Relaxed surfaces of MnB (I41/amd)

Miller indices refer to the conventional cell with roughly a = 3.0 Å, c = 15.2 Å. A slab's termination, or an adsorbate's site, needn't be the most stable one. Unless it was free, the lattice is the bulk crystal's, which may come from another functional.

A (112) slab (24 B and 24 Mn atoms, net moment 55.5 μB), relaxed in r2SCAN:
48
Lattice="4.1896 0 0 0 7.9334 0 0 0 25.1168" pbc="T T F"
B 3.634 0.646 7.211
Mn 1.572 1.179 7.245
B 2.65 4.613 7.211
Mn 0.523 5.146 7.245
Mn 3.653 2.747 7.761
B 1.574 3.327 7.758
Mn 2.631 6.714 7.761
B 0.521 7.294 7.758
B 1.56 0.069 9.147
B 0.535 4.036 9.147
Mn 3.665 0.643 9.332
Mn 2.62 4.61 9.332
Mn 1.575 2.206 9.734
Mn 0.52 6.173 9.734
B 3.669 2.766 9.898
B 2.616 6.733 9.898
B 2.622 3.499 11.183
B 3.663 7.466 11.183
Mn 1.569 0.101 11.339
Mn 0.526 4.068 11.339
Mn 3.669 1.655 11.761
Mn 2.615 5.622 11.761
B 1.571 2.217 11.913
B 0.524 6.183 11.913
B 0.524 2.951 13.204
B 1.571 6.918 13.204
Mn 2.615 3.513 13.356
Mn 3.669 7.479 13.356
Mn 1.569 1.1 13.778
Mn 0.526 5.067 13.778
B 3.663 1.669 13.934
B 2.622 5.636 13.934
B 2.616 2.402 15.219
B 3.669 6.369 15.219
Mn 0.52 2.962 15.383
Mn 1.575 6.928 15.383
Mn 3.665 0.558 15.785
Mn 2.62 4.525 15.785
B 1.56 1.132 15.97
B 0.535 5.099 15.97
B 0.521 1.84 17.359
Mn 2.631 2.421 17.356
B 1.574 5.807 17.359
Mn 3.653 6.388 17.356
Mn 1.572 0.022 17.872
B 3.634 0.555 17.906
Mn 0.523 3.989 17.872
B 2.65 4.522 17.906

A (110) slab (20 B and 20 Mn atoms, net moment 47.6 μB), relaxed in r2SCAN:
40
Lattice="4.1896 0 0 -2.0948 7.6519 0 0 0 23.7065" pbc="T T F"
Mn 1.578 1.102 7.12
Mn -0.531 2.723 7.12
B 3.651 0.524 7.205
B 1.586 3.302 7.205
B 0.521 4.385 8.084
B -1.568 7.092 8.084
Mn 2.605 4.913 8.206
Mn 0.537 6.565 8.206
B 1.558 0.509 9.235
B -0.51 3.317 9.235
Mn 3.662 1.109 9.261
Mn 1.575 2.717 9.261
B 2.622 4.348 10.285
Mn 0.527 4.934 10.268
Mn -1.575 6.543 10.268
B 0.52 7.13 10.285
B 3.666 0.524 11.334
Mn 1.567 1.108 11.342
Mn -0.52 2.718 11.342
B 1.571 3.302 11.334
B 0.524 4.35 12.372
Mn 2.614 4.934 12.365
Mn 0.528 6.544 12.365
B -1.571 7.128 12.372
B 1.575 0.522 13.421
Mn 3.67 1.108 13.439
Mn 1.567 2.717 13.439
B -0.527 3.304 13.421
Mn 0.52 4.935 14.446
Mn -1.567 6.543 14.446
B 2.605 4.335 14.471
B 0.537 7.143 14.471
Mn 1.557 1.087 15.501
Mn -0.51 2.739 15.501
B 3.663 0.559 15.623
B 1.574 3.266 15.623
B 0.509 4.35 16.501
B -1.557 7.128 16.501
Mn 2.625 4.928 16.587
Mn 0.517 6.549 16.587

A (001) slab (8 B and 8 Mn atoms, net moment 20.6 μB), relaxed in r2SCAN:
16
Lattice="2.9625 0 0 0 2.9625 0 0 0 27.9719" pbc="T T F"
Mn 0 2.222 7.057
B 1.481 0.741 7.734
B 1.481 2.222 8.745
Mn 0 0.741 9.349
Mn 1.481 2.222 10.965
B 0 0.741 11.556
B 1.481 0.741 12.596
Mn 0 2.222 13.182
Mn 1.481 0.741 14.79
B 0 2.222 15.376
B 0 0.741 16.416
Mn 1.481 2.222 17.007
Mn 0 0.741 18.623
B 1.481 2.222 19.227
B 0 2.222 20.238
Mn 1.481 0.741 20.915

A (114) slab (24 B and 24 Mn atoms, net moment 56.2 μB), relaxed in r2SCAN:
48
Lattice="4.1896 0 0 2.0948 8.7237 0 0 0 24.8031" pbc="T T F"
B 2.628 4.63 7.224
Mn 3.641 2.673 7.251
Mn 4.696 5.104 7.4
B 1.572 3.292 7.554
B 3.646 8.392 8.117
Mn 3.684 0.158 8.337
Mn 2.632 6.472 8.28
B 4.716 7.028 8.374
Mn 1.585 1.643 8.965
B 4.722 3.587 8.994
Mn 2.626 4.091 9.303
B 3.677 2.125 9.353
B 5.75 7.403 9.903
Mn 4.702 5.503 10.058
Mn 3.667 7.927 10.193
B 2.616 6 10.341
B 2.618 2.532 10.775
Mn 3.666 0.624 10.937
Mn 4.72 3.061 11.086
B 1.569 1.133 11.2
B 3.662 6.414 11.759
Mn 2.618 4.478 11.89
Mn 5.758 6.927 12.026
B 4.715 4.994 12.169
B 0.526 1.553 12.634
Mn 3.664 8.343 12.778
Mn 2.618 2.068 12.913
B 3.662 0.133 13.044
B 1.569 5.413 13.603
Mn 4.72 3.485 13.717
Mn 3.666 5.922 13.866
B 2.618 4.014 14.028
B 2.616 0.547 14.463
Mn 5.762 7.343 14.61
Mn 0.513 1.043 14.745
B 3.655 7.868 14.9
Mn 2.626 2.455 15.5
B 3.677 4.421 15.451
B 4.722 2.96 15.809
Mn 1.585 4.904 15.838
B 2.622 8.243 16.429
Mn 2.632 0.075 16.523
Mn 3.684 6.389 16.466
B 5.741 6.879 16.686
B 1.572 3.254 17.249
Mn 0.506 1.442 17.403
B 2.628 1.917 17.579
Mn 3.641 3.873 17.553
